Crystal record: PbB2Se2S2 (C2)

This crystal was built from PbB2Se4 (I422; itself a constructed crystal) by replacing 50% of the Se by S in an ordered pattern.

How was it computed?
We optimised the atoms and lattice with plane-wave r2SCAN in our DFT code, keeping the symmetry. We then ran the hybrid HSE06 (our DFT code) on the result. For comparison we relaxed it with PBEsol (our DFT code).

Computing times, on virtual CPUs of a shared Intel Xeon server
Method | k-points | One run
r2SCAN (our DFT code) | 6×6×6 | 2 min on 1 CPU
PBEsol (our DFT code) | 6×6×6 | 60 s on 1 CPU
SCAN (VASP) | 6×6×6 | not given
TASK (GPAW) | 6×6×6 | not given
HSE06 (our DFT code) | 3×3×3 | 88 s on 1 CPU
CAM-B3LYP (our DFT code) | 3×3×3 | 2.4 min on 1 CPU
RPA@r2SCAN (VASP) | n/a | not given
One run is the wall time to compute the 7-atom cell from scratch, at fixed geometry with those k-points, plus any analysis of its bands, orbitals and charges, which differs between methods. The RPA's time for a cell covers about twenty starts of its program, on the primitive cell and several k-meshes, which count as one run.

Spin-orbit coupling is left out of the properties listed below, though the crystal holds Pb. The formation energy's elemental references include the S8 molecule.

What does the calculation predict?
Property | r2SCAN | HSE06 | PBEsol
Band gap (eV) | 2.39 | 2.90 | 2.05
Formation energy (eV/atom) | −0.435 | n/a | −0.362
Volume per atom (Å³) | 20.86 | n/a | 20.10
Mean static permittivity | 33.9 | n/a | 27.2
Bulk modulus (GPa) | n/a | n/a | 48

In r2SCAN the valence edge is mainly Se p and S p. CAM-B3LYP typically makes a semiconductor's gap 2.5 eV too wide. The hybrid CAM-B3LYP in our DFT code disagrees on the band gap, giving 5.46 eV.

What is known of its stability?
At 0 K, r2SCAN finds no imaginary vibration at the zone centre. Its r2SCAN energy of mixing from PbB2Se4 and PbB2S4 in the I422 structure is +5 meV/atom. The RPA's numerical error is about 5 meV per atom in a crystal with a clear gap and 15 in one without, or at times three times that, so it doesn't resolve smaller differences. In RPA@r2SCAN (VASP), at the r2SCAN geometry, this crystal's formation energy from the elements is −0.488 eV/atom, and its energy of mixing from PbB2Se4 and PbB2S4 in the I422 structure is 8.4 meV/atom.

Where are the atoms?
The crystal is monoclinic (C2). Its primitive cell in POSCAR format:
PbB2Se2S2
1.0
-3.738 3.7119 2.7289
3.6449 -3.7119 2.6013
3.738 3.7119 -2.7289
B S Se Pb
2 2 2 1
Direct
0.5054 0 0.5054
0.0054 0.5 0.5054
0.8941 0.3879 0.7706
0.3827 0.6121 0.5063
0.5972 0.09 0.2008
0.1109 0.91 0.5073
0.0042 0 0.0042